Relaxed structures from a DFT study of a regular O atom near the interface of amorphous HfO2 on amorphous In3GaZn2O8

They can include metastable forms and reference structures, such as a clean host or a free molecule. Learned potentials proposed many of the starting structures, and made any amorphous part.

A reaction's end (Ga10HHf40In30O160Zn20, charge +1), relaxed in r2SCAN:
261
Lattice="11 0 0 0 11 0 0 0 26.6804" pbc="T T T"
O 4.352 5.732 0.328
In 1.729 9.24 0.262
O 5.072 10.998 0.513
Ga 0.839 4.072 0.74
O 3.478 8.249 0.728
In 9.63 1.821 0.947
O 10.51 5.383 0.908
Zn 5.065 1.866 1.075
O 0.41 7.774 1.126
O 7.002 5.287 1.424
Zn 6.906 7.375 1.42
O 7.419 9.641 1.477
O 8.855 7.33 1.583
In 9.616 9.381 1.789
O 0.583 2.599 1.909
O 0.702 10.203 1.902
In 1.884 0.942 1.972
O 1.945 5.042 1.974
In 4.869 9.493 1.956
In 3.661 6.495 2.109
Zn 7.214 0.405 2.258
In 8.883 5.249 2.327
O 3.57 2.147 2.41
Ga 0.733 6.44 2.402
O 9.23 0.398 2.478
O 6.42 2.26 2.502
Zn 5.924 4.106 2.456
O 9.139 3.184 2.761
O 5.391 7.595 2.765
O 3.131 10.397 2.928
Zn 3.02 3.785 3.277
O 2.114 7.316 3.307
O 4.595 5.004 3.47
O 5.789 10.695 3.541
O 10.508 5.898 3.66
In 1.543 9.233 3.699
Zn 4.246 0.845 3.818
Zn 7.749 2.393 3.947
O 10.267 9.073 3.883
In 10.98 3.375 3.969
O 7.888 5.61 4.226
O 0.679 1.275 4.264
In 9.95 0.107 4.508
In 5.771 6.56 4.661
In 9.244 7.36 4.656
O 1.839 3.931 4.769
O 8.011 0.66 4.947
O 7.287 8.067 4.913
In 6.643 9.924 5.321
O 3.49 1.347 5.469
O 9.801 3.668 5.649
O 7.064 3.063 5.655
O 3.836 6.906 5.672
Ga 8.094 4.626 5.825
O 1.862 9.291 5.758
In 1.531 1.189 6.221
In 2.555 5.295 6.154
O 6.293 5.448 6.344
O 4.747 9.711 6.331
O 10.66 0.04 6.521
O 9.96 7.905 6.528
Ga 3.367 8.465 6.521
Zn 5.472 3.57 6.765
Ga 4.246 0.415 6.876
In 7.62 1.405 6.95
Zn 0.332 9.183 6.966
O 7.448 10.342 7.223
O 5.555 1.578 7.402
O 3.765 4.159 7.37
O 8.78 5.323 7.446
O 1.016 5.522 7.497
In 10.557 3.978 7.672
O 2.727 0.306 7.892
O 0.834 2.258 7.929
Ga 9.165 7.076 7.916
O 9.063 2.315 8.079
Zn 6.587 5.966 8.155
O 2.892 8.072 8.272
In 10.304 0.566 8.562
O 7.548 7.55 8.681
O 6.296 4.078 8.82
O 0.508 9.757 8.86
Zn 1.468 6.749 8.967
In 7.02 9.578 9.085
Zn 2.117 1.881 9.343
O 10.39 7.028 9.303
Zn 5.402 1.271 9.395
In 4.177 4.392 9.38
In 2.655 9.782 9.51
O 4.965 10.35 9.603
O 7.268 1.196 9.716
In 7.98 3.298 9.734
O 9.966 4.249 9.803
O 9.051 10 9.751
O 3.975 2.416 9.874
O 5.324 6.279 9.909
O 2.679 5.653 10.206
Ga 10.543 8.811 10.273
H 5.953 5.724 10.404
O 10.414 1.194 10.523
O 2.341 0.437 10.743
O 1.353 8.005 10.692
Ga 9.78 5.919 10.769
In 8.513 0.536 11.246
O 1.626 2.957 11.157
O 7.949 5.363 11.223
In 3.768 7.151 11.188
O 6.627 9.108 11.167
O 9.324 7.715 11.464
In 10.573 3.036 11.577
O 3.555 9.124 11.612
Ga 5.134 10.14 11.572
In 7.262 7.252 11.667
O 8.458 2.699 11.758
Zn 0.8 0.444 11.868
In 3.57 1.932 11.928
O 4.021 4.067 12.124
In 2.003 4.779 12.082
O 10.91 9.735 12.101
O 5.437 0.894 12.241
O 10.854 5.248 12.171
O 5.371 6.762 12.632
In 1.417 8.364 12.772
Zn 8.029 4.186 12.916
O 8.107 10.684 13.067
O 10.805 1.548 13.158
O 2.604 6.575 13.154
Ga 4.921 5.077 13.321
In 9.318 8.922 13.258
O 2.596 1.006 13.556
O 5.215 9.866 13.688
O 6.377 4.112 13.816
O 10.783 7.551 13.941
O 7.729 7.668 13.887
O 1.228 3.947 13.956
Zn 5.846 8.084 14.097
Hf 6.357 0.448 14.24
Zn 3.381 10.397 14.348
O 9.181 4.631 14.406
Hf 10.98 5.602 14.383
Zn 9.777 0.773 14.703
Hf 1.187 2.058 14.691
O 2.287 8.77 14.669
O 5.194 1.942 15.103
O 4.294 5.302 15.054
O 8.073 0.474 15.405
Hf 3.131 7.007 15.397
O 0.464 10.933 15.363
Zn 8.258 6.709 15.515
O 10.438 2.454 15.668
O 4.9 7.978 15.733
Hf 5.815 3.905 15.8
O 1.482 5.918 15.837
O 2.458 2.39 16.23
O 9.991 5.977 16.243
O 5.85 10.772 16.178
O 3.104 10.737 16.289
O 7.482 2.83 16.388
Hf 9.255 3.893 16.439
O 6.94 5.486 16.371
Hf 1.355 9.753 16.678
Hf 4.333 1.212 16.867
O 7.669 7.996 16.97
Hf 5.829 8.971 17.241
Hf 7.794 0.946 17.34
O 2.507 7.837 17.289
O 4.645 3.415 17.359
O 10.812 8.306 17.368
O 0.139 4.136 17.59
Hf 0.647 6.429 17.67
O 9.482 10.707 17.658
Hf 2.024 3.332 17.919
O 9.241 2.103 18.249
O 8.628 4.674 18.211
O 5.946 1.287 18.32
Hf 7.074 6.038 18.349
Hf 9.053 8.824 18.322
O 5.335 7.416 18.452
O 4.491 9.933 18.534
O 7.233 10.04 18.536
O 1.289 10.689 18.468
O 3.358 1.885 18.681
O 2.189 5.199 18.718
O 0.89 2.154 19.122
Hf 10.486 0.58 19.237
O 5.988 4.823 19.336
Hf 10.055 3.697 19.439
Hf 3.61 8.168 19.391
Hf 5.238 3.009 19.455
O 10.679 5.89 19.502
O 8.345 7.213 19.47
O 1.494 7.731 19.739
O 10.02 9.497 19.986
Hf 2.503 0.681 20.1
Hf 5.91 10.725 20.061
O 6.83 2.44 20.504
Hf 1.531 5.792 20.647
O 4.518 1.054 20.735
O 9.824 1.959 20.708
O 8.709 4.518 20.724
O 3.632 6.593 20.661
O 2.72 9.716 20.738
O 5.089 9.058 20.918
O 0.636 0.193 21.006
O 0.488 4.007 21.037
O 4.281 3.702 21.137
Hf 9.294 6.362 21.139
Hf 0.703 9.082 21.197
O 7.343 10.68 21.402
O 2.297 1.935 21.719
O 0.103 6.988 21.88
Hf 7.5 3.482 21.996
Hf 0.313 2.153 22.09
O 8.025 7.619 22.086
Hf 4.403 5.5 22.222
O 6.417 5.2 22.384
O 2.264 5.642 22.537
Hf 3.908 9.136 22.603
Hf 4.151 2.157 22.657
Hf 8.21 9.53 22.673
O 1.965 8.566 22.824
O 10.224 9.402 22.794
O 4.193 0.036 23.116
O 8.868 5.371 23.078
O 6.194 2.36 23.251
O 8.908 2.611 23.276
O 4.807 7.369 23.277
O 4.038 4.057 23.624
O 0.604 0.674 23.723
O 0.443 3.256 23.817
Hf 7.267 6.584 23.803
Hf 1.356 6.867 23.833
O 7.281 8.643 24.271
O 8.621 10.917 24.259
Hf 9.728 4.207 24.546
O 3.217 1.839 24.561
Hf 7.527 1.701 24.679
Hf 10.514 10.246 24.694
O 6.138 0.183 24.92
O 10.938 5.905 24.907
O 3.75 9.196 24.86
O 5.764 5.788 24.996
O 2.807 6.3 25.055
O 0.589 8.499 25.241
Hf 4.131 0.119 25.262
Hf 1.178 1.892 25.268
O 8.05 3.503 25.492
O 8.413 6.253 25.492
Hf 3.865 4.305 25.597
Hf 4.493 7.374 25.592
Hf 7.285 9.885 26.079
O 10.85 0.561 26.204
O 10.603 3.116 26.196
O 9.293 9.143 26.22
O 5.3 3.134 26.344
O 2.175 3.5 26.285
Zn 6.76 4.675 26.301
Hf 10.034 7.107 26.355
O 2.389 0.303 26.508
O 7.929 0.955 26.644
O 6.045 8.283 26.562

A reaction's end (Ga10HHf40In30O160Zn20, charge +1), relaxed in r2SCAN:
261
Lattice="11 0 0 0 11 0 0 0 26.6804" pbc="T T T"
O 4.333 5.721 0.337
In 1.72 9.246 0.261
O 5.055 0.002 0.52
Ga 0.837 4.075 0.744
O 3.459 8.243 0.736
In 9.619 1.832 0.941
O 10.512 5.39 0.923
Zn 5.03 1.875 1.052
O 0.395 7.78 1.138
O 6.975 5.295 1.429
Zn 6.898 7.391 1.428
O 7.421 9.625 1.47
O 8.848 7.324 1.614
In 9.605 9.383 1.792
O 0.548 2.616 1.912
In 4.846 9.486 1.95
O 0.688 10.207 1.903
In 1.851 0.954 1.993
O 1.923 5.017 2.029
In 3.641 6.484 2.115
Zn 7.202 0.424 2.183
In 8.856 5.246 2.319
O 3.534 2.172 2.376
Zn 5.883 4.106 2.431
Ga 0.713 6.438 2.405
O 9.216 0.404 2.473
O 6.36 2.255 2.524
O 9.094 3.186 2.759
O 5.37 7.589 2.769
O 3.123 10.412 2.935
Zn 2.996 3.769 3.33
O 2.098 7.314 3.307
O 4.569 4.992 3.484
O 5.801 10.693 3.503
Zn 4.293 0.886 3.744
O 10.503 5.86 3.675
In 1.533 9.236 3.684
O 10.257 9.083 3.897
Zn 7.702 2.395 3.955
In 10.942 3.428 3.953
O 0.68 1.302 4.207
O 7.874 5.603 4.232
In 9.95 0.143 4.491
In 5.773 6.541 4.647
In 9.23 7.356 4.649
O 1.832 3.81 4.879
O 7.272 8.061 4.901
O 8.003 0.673 4.953
In 6.649 9.93 5.28
O 3.535 1.453 5.38
O 9.751 3.625 5.644
O 7.015 3.064 5.679
O 3.849 6.865 5.685
O 1.844 9.221 5.744
Ga 8.05 4.625 5.84
In 1.546 1.439 6.137
In 2.623 5.22 6.222
O 4.719 9.745 6.255
O 6.285 5.466 6.365
Ga 3.383 8.459 6.436
O 10.696 0.136 6.487
O 9.876 7.958 6.533
Ga 4.245 0.469 6.758
Zn 5.468 3.564 6.874
Zn 0.266 9.241 6.87
In 7.604 1.407 6.953
O 7.428 10.331 7.198
O 5.546 1.539 7.445
O 8.776 5.344 7.43
O 0.944 5.534 7.356
O 3.802 4.197 7.548
In 10.5 3.989 7.657
O 2.709 0.459 7.752
O 0.83 2.334 7.933
Ga 9.123 7.088 7.919
O 9.021 2.314 8.118
Zn 6.449 6.007 8.172
O 2.939 8.141 8.24
In 10.327 0.613 8.54
O 6.348 4.04 8.817
O 7.535 7.569 8.762
O 0.489 9.768 8.776
Zn 1.28 6.562 8.929
In 7.066 9.714 9.111
O 10.386 7.033 9.282
In 2.551 10.025 9.266
Zn 5.356 1.175 9.433
Zn 2.098 2.075 9.386
In 4.366 4.405 9.615
O 7.231 1.031 9.724
O 9.11 10.023 9.722
O 4.781 10.237 9.67
In 8.007 3.326 9.79
O 10.018 4.252 9.798
O 5.332 6.392 9.82
O 3.994 2.387 9.903
O 2.628 5.609 10.085
In 3.613 7.481 10.162
Ga 10.545 8.808 10.233
O 10.456 1.217 10.51
O 1.454 8.03 10.584
O 2.331 0.413 10.758
Ga 9.773 5.903 10.804
In 7.036 7.109 11.02
O 6.663 9.125 11.138
O 1.677 2.973 11.173
O 7.977 5.276 11.196
In 8.564 0.535 11.266
O 9.19 7.668 11.339
In 10.625 3.039 11.637
Ga 5.104 10.026 11.636
O 8.486 2.677 11.767
Zn 0.776 0.367 11.864
O 3.777 8.666 11.862
In 3.574 1.902 11.95
O 4.099 4.119 12.012
In 2.073 4.845 12.028
O 10.932 9.621 12.017
O 10.91 5.24 12.137
O 5.405 0.818 12.222
H 4.662 7.497 12.418
O 5.418 6.855 12.682
In 1.533 8.287 12.721
Zn 8.1 4.231 12.938
O 10.824 1.484 13.149
In 9.268 8.784 13.131
O 8.154 10.662 13.064
Ga 4.953 5.116 13.267
O 2.352 6.43 13.41
O 2.632 0.953 13.566
O 5.269 9.832 13.722
O 6.409 4.157 13.765
O 1.259 3.867 13.894
O 10.822 7.524 13.86
O 7.834 7.664 14.059
Hf 6.396 0.426 14.239
Zn 6.037 8.1 14.208
O 9.318 4.594 14.382
Hf 0.132 5.613 14.374
Zn 3.432 10.353 14.397
Zn 9.804 0.694 14.702
Hf 1.213 2.016 14.693
O 2.313 8.751 14.678
O 4.34 5.299 15.004
O 5.24 1.944 15.067
O 8.095 0.448 15.41
Hf 3.141 6.969 15.406
O 0.5 10.91 15.365
Zn 8.383 6.725 15.598
O 10.473 2.402 15.682
O 4.909 7.973 15.743
Hf 5.87 3.917 15.762
O 1.559 5.818 15.945
O 2.49 2.401 16.218
O 10.081 5.968 16.237
O 5.865 10.776 16.184
O 7.535 2.828 16.349
O 3.126 10.746 16.316
Hf 9.318 3.882 16.406
O 6.978 5.487 16.36
Hf 1.381 9.736 16.682
Hf 4.363 1.242 16.843
O 7.66 7.969 17.044
Hf 7.809 0.946 17.335
O 4.709 3.417 17.325
O 2.507 7.839 17.311
Hf 5.826 8.964 17.258
O 10.813 8.301 17.384
O 0.139 4.109 17.613
Hf 0.663 6.434 17.701
O 9.494 10.701 17.663
Hf 2.019 3.332 17.91
O 8.649 4.67 18.188
O 5.96 1.296 18.313
O 9.245 2.09 18.269
Hf 7.099 6.033 18.343
Hf 9.056 8.827 18.342
O 5.326 7.407 18.464
O 7.242 10.05 18.547
O 1.301 10.676 18.476
O 4.5 9.924 18.557
O 3.378 1.908 18.671
O 2.201 5.174 18.757
O 0.908 2.139 19.129
Hf 10.494 0.574 19.241
O 6.002 4.826 19.34
Hf 5.249 3.017 19.44
Hf 10.047 3.688 19.442
Hf 3.609 8.161 19.39
O 10.685 5.875 19.518
O 8.36 7.202 19.491
O 1.487 7.718 19.749
O 10.021 9.499 20.006
Hf 2.514 0.68 20.08
Hf 5.921 10.73 20.066
O 6.827 2.43 20.509
O 4.519 1.052 20.732
O 9.83 1.947 20.718
O 8.701 4.513 20.726
Hf 1.53 5.777 20.662
O 3.628 6.601 20.681
O 2.726 9.709 20.741
O 5.106 9.064 20.938
O 0.652 0.188 21.01
O 4.295 3.702 21.138
O 0.481 3.997 21.051
Hf 9.295 6.354 21.149
Hf 0.71 9.08 21.201
O 7.351 10.688 21.415
O 2.306 1.933 21.711
O 0.101 6.983 21.897
Hf 7.493 3.477 21.997
Hf 0.326 2.144 22.084
O 8.028 7.616 22.099
Hf 4.404 5.495 22.221
O 6.415 5.198 22.392
O 2.263 5.633 22.551
Hf 3.911 9.134 22.599
Hf 4.149 2.154 22.65
Hf 8.209 9.528 22.678
O 1.965 8.562 22.83
O 10.222 9.406 22.805
O 4.188 0.035 23.122
O 8.859 5.366 23.091
O 6.189 2.359 23.261
O 8.89 2.608 23.289
O 4.809 7.366 23.291
O 4.035 4.052 23.623
O 0.609 0.667 23.733
O 0.439 3.246 23.818
Hf 7.257 6.583 23.807
Hf 1.348 6.865 23.832
O 7.273 8.642 24.277
O 8.61 10.915 24.28
Hf 9.728 4.194 24.542
O 3.215 1.843 24.566
Hf 7.512 1.704 24.69
Hf 10.509 10.247 24.697
O 6.128 0.18 24.93
O 10.927 5.905 24.913
O 3.739 9.193 24.869
O 5.753 5.784 25.006
O 2.797 6.294 25.063
O 0.581 8.496 25.248
Hf 4.12 0.116 25.261
Hf 1.176 1.891 25.273
O 8.06 3.495 25.517
O 8.396 6.262 25.51
Hf 3.863 4.3 25.593
Hf 4.478 7.369 25.593
Hf 7.278 9.873 26.071
O 10.835 0.568 26.209
O 10.606 3.125 26.198
O 9.289 9.136 26.226
O 5.31 3.134 26.331
O 2.175 3.502 26.296
Zn 6.769 4.685 26.298
Hf 10.03 7.106 26.355
O 2.375 0.304 26.509
O 6.026 8.284 26.568
O 7.903 0.954 26.673

A reaction's end (Ga10HHf40In30O160Zn20, charge +1), relaxed in r2SCAN:
261
Lattice="11 0 0 0 11 0 0 0 26.6804" pbc="T T T"
O 4.34 5.745 0.331
In 1.716 9.253 0.263
O 5.057 0.017 0.515
Ga 0.836 4.083 0.742
O 3.467 8.265 0.726
In 9.628 1.835 0.947
O 10.505 5.395 0.913
Zn 5.049 1.882 1.078
O 0.394 7.79 1.13
O 6.997 5.303 1.424
Zn 6.896 7.391 1.421
O 7.409 9.657 1.476
O 8.845 7.342 1.588
In 9.606 9.389 1.789
O 0.573 2.615 1.912
O 0.692 10.22 1.904
In 1.875 0.96 1.977
O 1.934 5.053 1.985
In 4.856 9.512 1.956
In 3.648 6.513 2.11
Zn 7.209 0.431 2.248
In 8.873 5.265 2.338
O 3.559 2.169 2.419
Zn 5.901 4.127 2.44
Ga 0.721 6.455 2.405
O 9.225 0.408 2.467
O 6.414 2.284 2.496
O 9.137 3.204 2.771
O 5.378 7.615 2.76
O 3.121 10.418 2.935
Zn 3.011 3.807 3.296
O 2.103 7.338 3.301
O 4.589 5.026 3.472
O 5.778 10.723 3.532
O 10.499 5.915 3.669
In 1.529 9.252 3.696
Zn 4.236 0.869 3.823
O 10.254 9.092 3.893
Zn 7.726 2.451 3.952
In 10.978 3.407 3.988
O 7.879 5.629 4.244
O 0.678 1.298 4.258
In 9.939 0.139 4.493
In 5.76 6.585 4.658
In 9.225 7.38 4.663
O 1.846 3.943 4.802
O 8 0.71 4.923
O 7.27 8.1 4.889
In 6.633 9.957 5.303
O 3.498 1.359 5.487
O 7.033 3.115 5.673
O 9.778 3.677 5.661
O 3.83 6.923 5.677
O 1.841 9.318 5.757
Ga 8.074 4.668 5.865
In 1.534 1.182 6.209
In 2.598 5.279 6.211
O 4.749 9.721 6.347
O 6.301 5.525 6.373
O 10.651 0.056 6.505
Ga 3.349 8.483 6.515
O 9.873 7.934 6.559
Ga 4.253 0.427 6.896
In 7.635 1.452 6.921
Zn 5.485 3.599 6.865
Zn 0.29 9.18 6.944
O 7.496 10.375 7.177
O 5.574 1.569 7.427
O 3.812 4.24 7.497
O 8.782 5.323 7.483
O 1.001 5.548 7.471
In 10.57 3.994 7.669
O 2.726 0.31 7.899
O 0.846 2.263 7.917
Ga 9.112 7.069 7.949
O 9.061 2.325 8.099
Zn 6.351 6.084 8.17
O 2.831 8.096 8.254
In 10.325 0.599 8.544
O 6.325 4.085 8.815
O 7.51 7.604 8.791
O 0.45 9.756 8.843
Zn 1.454 6.732 8.965
In 7.038 9.754 9.068
Zn 2.148 1.919 9.33
O 10.37 7.022 9.303
Zn 5.433 1.327 9.428
In 4.304 4.462 9.544
In 2.569 9.783 9.486
O 5.003 10.356 9.616
O 7.293 1.147 9.744
In 8.015 3.353 9.752
O 10.059 4.228 9.804
O 5.288 6.446 9.833
O 9.03 10.012 9.79
O 3.989 2.44 9.879
O 2.65 5.661 10.217
Ga 10.489 8.79 10.266
O 10.495 1.193 10.51
O 2.342 0.437 10.733
O 1.288 8.015 10.688
Ga 9.806 5.893 10.784
In 7.03 7.02 10.993
In 3.782 7.172 11.122
O 1.672 2.966 11.188
O 8.021 5.22 11.169
In 8.623 0.593 11.275
O 6.572 9.104 11.286
O 9.126 7.649 11.38
In 10.629 3.032 11.593
O 3.484 9.129 11.588
Ga 4.998 10.196 11.562
O 8.514 2.676 11.77
Zn 0.812 0.381 11.882
In 3.546 1.97 11.93
H 7.195 9.588 11.961
O 4.069 4.11 12.063
In 2.033 4.809 12.093
O 10.819 9.692 12.109
O 5.388 0.911 12.234
O 10.876 5.234 12.184
O 5.446 6.772 12.54
In 1.402 8.351 12.766
Zn 8.061 4.19 12.917
O 7.908 10.483 12.87
O 10.799 1.492 13.16
O 2.644 6.597 13.152
In 9.242 8.734 13.193
Ga 5 5.112 13.259
O 2.589 0.981 13.538
O 5.17 9.856 13.665
O 6.394 4.07 13.781
O 1.253 3.919 13.943
O 10.796 7.473 13.889
Zn 5.885 8.057 14.004
O 7.744 7.711 14.099
Hf 6.32 0.43 14.215
O 9.21 4.567 14.415
Hf 10.991 5.554 14.399
Zn 3.36 10.376 14.359
Hf 1.208 2.033 14.691
O 2.26 8.757 14.671
Zn 9.841 0.726 14.765
O 4.329 5.299 14.992
O 5.168 1.918 15.082
O 8.087 0.438 15.279
Hf 3.148 6.992 15.361
O 0.522 10.93 15.377
Zn 8.283 6.692 15.588
O 10.468 2.427 15.681
O 4.909 7.978 15.676
Hf 5.814 3.89 15.764
O 1.505 5.893 15.839
O 2.473 2.379 16.226
O 5.896 10.774 16.177
O 7.484 2.777 16.336
O 10.004 5.942 16.257
O 3.131 10.713 16.298
Hf 9.249 3.849 16.444
O 6.945 5.435 16.383
Hf 1.378 9.718 16.692
Hf 4.344 1.204 16.868
O 7.64 7.934 17.049
Hf 5.817 8.934 17.216
Hf 7.783 0.895 17.271
O 4.674 3.399 17.343
O 2.512 7.832 17.278
O 10.808 8.285 17.367
O 0.135 4.112 17.596
O 9.479 10.681 17.613
Hf 0.652 6.411 17.668
Hf 2.014 3.317 17.915
O 9.224 2.073 18.222
O 8.616 4.642 18.212
O 5.964 1.277 18.31
Hf 9.045 8.805 18.328
Hf 7.072 6.021 18.357
O 5.31 7.392 18.433
O 4.5 9.915 18.519
O 7.235 10.028 18.514
O 1.289 10.667 18.469
O 3.362 1.882 18.675
O 2.189 5.18 18.717
O 0.888 2.13 19.113
Hf 10.474 0.564 19.216
Hf 10.043 3.676 19.436
O 5.974 4.822 19.357
Hf 3.608 8.156 19.386
Hf 5.242 3.001 19.45
O 10.678 5.873 19.499
O 8.347 7.19 19.487
O 1.489 7.72 19.731
O 10.011 9.499 19.977
Hf 5.911 10.714 20.039
Hf 2.498 0.675 20.094
O 6.826 2.437 20.509
Hf 1.525 5.779 20.645
O 4.518 1.042 20.724
O 9.819 1.939 20.69
O 8.71 4.503 20.73
O 3.623 6.582 20.657
O 2.716 9.71 20.732
O 5.083 9.048 20.907
O 0.629 0.185 20.996
O 0.483 3.989 21.03
O 4.278 3.691 21.137
Hf 9.293 6.349 21.146
Hf 0.701 9.077 21.19
O 7.34 10.665 21.386
O 2.292 1.924 21.715
O 0.101 6.983 21.875
Hf 7.488 3.483 22
Hf 0.305 2.138 22.081
O 8.029 7.615 22.091
Hf 4.396 5.494 22.218
O 6.409 5.202 22.386
O 2.255 5.637 22.537
Hf 3.906 9.136 22.595
Hf 4.147 2.152 22.652
Hf 8.205 9.528 22.669
O 1.961 8.565 22.817
O 10.221 9.402 22.789
O 4.194 0.035 23.112
O 8.857 5.368 23.082
O 6.187 2.359 23.254
O 8.904 2.607 23.269
O 4.8 7.368 23.272
O 4.033 4.054 23.624
O 0.602 0.672 23.72
O 0.439 3.25 23.808
Hf 7.256 6.588 23.804
Hf 1.35 6.869 23.829
O 7.268 8.648 24.266
O 8.615 10.918 24.255
Hf 9.729 4.203 24.537
O 3.211 1.836 24.556
Hf 7.524 1.702 24.678
Hf 10.508 10.248 24.689
O 6.132 0.188 24.923
O 10.929 5.908 24.904
O 3.741 9.2 24.855
O 5.754 5.793 25
O 2.801 6.304 25.053
O 0.582 8.501 25.239
Hf 4.124 0.12 25.261
Hf 1.175 1.895 25.265
O 8.047 3.51 25.483
O 8.399 6.269 25.495
Hf 3.861 4.316 25.597
Hf 4.484 7.382 25.593
Hf 7.281 9.89 26.076
O 10.842 0.568 26.197
O 10.602 3.127 26.195
O 9.287 9.149 26.218
O 5.295 3.15 26.35
O 2.172 3.507 26.285
Zn 6.766 4.686 26.3
Hf 10.027 7.111 26.354
O 2.381 0.312 26.507
O 7.926 0.965 26.643
O 6.036 8.294 26.56
